Relaxed surfaces of Sr2Mg2N2O (R-3m)

Miller indices refer to the conventional cell with roughly a = 3.6 Å, c = 28.0 Å. A slab's termination, or an adsorbate's site, needn't be the most stable one. Unless it was free, the lattice is the bulk crystal's, which may come from another functional.

A (01-15) slab (8 Mg, 8 N, 4 O and 8 Sr atoms), relaxed in r2SCAN:
28
Lattice="3.6228 0 0 1.8114 10.6905 0 0 0 25.3297" pbc="T T F"
Mg 3.623 3.403 7.961
Sr 3.623 0.285 8.342
N 1.811 2.433 8.404
Sr 1.811 7.309 8.635
O 3.623 9.218 8.575
N 3.623 5.285 8.965
Mg 1.811 4.338 9.569
Mg 1.811 1.818 10.469
N 3.623 0.822 11.032
Sr 3.623 9.414 11.055
O 1.811 7.604 11.21
Sr 3.623 5.838 11.513
N 1.811 3.738 11.608
Mg 3.623 2.761 12.204
Mg 3.623 0.257 13.125
N 3.623 9.97 13.721
Sr 1.811 7.87 13.817
O 3.623 6.104 14.119
N 3.623 2.195 14.298
Sr 1.811 4.294 14.275
Mg 1.811 1.2 14.861
Mg 3.623 9.37 15.76
N 1.811 8.423 16.365
Sr 3.623 6.399 16.694
O 1.811 4.49 16.755
N 1.811 0.584 16.926
Sr 3.623 2.733 16.988
Mg 1.811 10.305 17.368
